Relaxed structures from a DFT study of one K atom on free-standing monolayer h-BN with a single B vacancy whose 3 rim atoms are replaced by O

They can include metastable forms and reference structures, such as a clean host or a free molecule. Learned potentials proposed many of the starting structures, and made any amorphous part.

A slab (B35KN33O3, net moment 1 μB), relaxed in r2SCAN+rVV10:
72
Lattice="14.9964 0 0 -7.4982 12.9873 0 0 0 14" pbc="T T F"
B 7.497 0.002 5.745
N -2.502 5.773 5.745
N -0.001 5.777 5.744
N 2.499 5.773 5.749
B -1.252 6.496 5.739
B 1.25 6.496 5.742
B 11.244 6.493 5.748
N -3.751 7.935 5.739
N -1.251 7.937 5.727
N 1.248 7.937 5.733
N 3.748 7.935 5.748
B -2.5 8.656 5.731
B -0.001 8.658 5.728
B 2.497 8.656 5.741
N -2.497 10.099 5.73
N -0.002 10.102 5.726
N 2.494 10.099 5.741
B -1.249 10.823 5.73
B 1.246 10.823 5.737
N -1.25 12.267 5.735
N 1.247 12.267 5.743
B 5.002 0.001 5.752
B 9.992 0 5.763
N 2.458 1.42 5.828
N 4.986 1.442 5.767
N 7.497 1.444 5.756
N 10.008 1.442 5.775
N 12.536 1.42 5.835
B -1.225 2.183 5.838
B 1.222 2.183 5.836
B 3.726 2.152 5.79
B 6.242 2.164 5.764
B 8.752 2.164 5.768
B 11.268 2.152 5.796
N -1.251 3.617 5.772
N 1.249 3.617 5.772
N 3.741 3.599 5.773
N 6.245 3.607 5.766
N 8.748 3.607 5.768
N 11.253 3.598 5.776
B -0.001 4.34 5.765
B 2.501 4.333 5.764
B 4.995 4.325 5.767
B 7.497 4.329 5.768
B 9.999 4.325 5.769
B 12.493 4.333 5.765
N 4.999 5.772 5.76
N 7.497 5.774 5.768
N 9.995 5.771 5.758
B 3.749 6.493 5.753
B 6.249 6.498 5.768
B 8.744 6.498 5.767
N 6.252 7.948 5.775
N 8.742 7.948 5.772
B 4.996 8.655 5.764
B 7.497 8.684 5.793
B 9.998 8.655 5.757
N -4.993 10.097 5.761
N 4.99 10.097 5.771
N 7.497 10.148 5.832
B -6.221 10.837 5.831
B -3.741 10.818 5.751
B 3.739 10.818 5.763
B 6.219 10.837 5.837
N -3.743 12.262 5.758
N 3.74 12.262 5.771
B -4.998 12.956 5.828
B 4.995 12.956 5.838
O -0.001 1.547 5.92
O -6.159 12.214 5.914
O 6.157 12.214 5.921
K -7.494 12.984 8.274
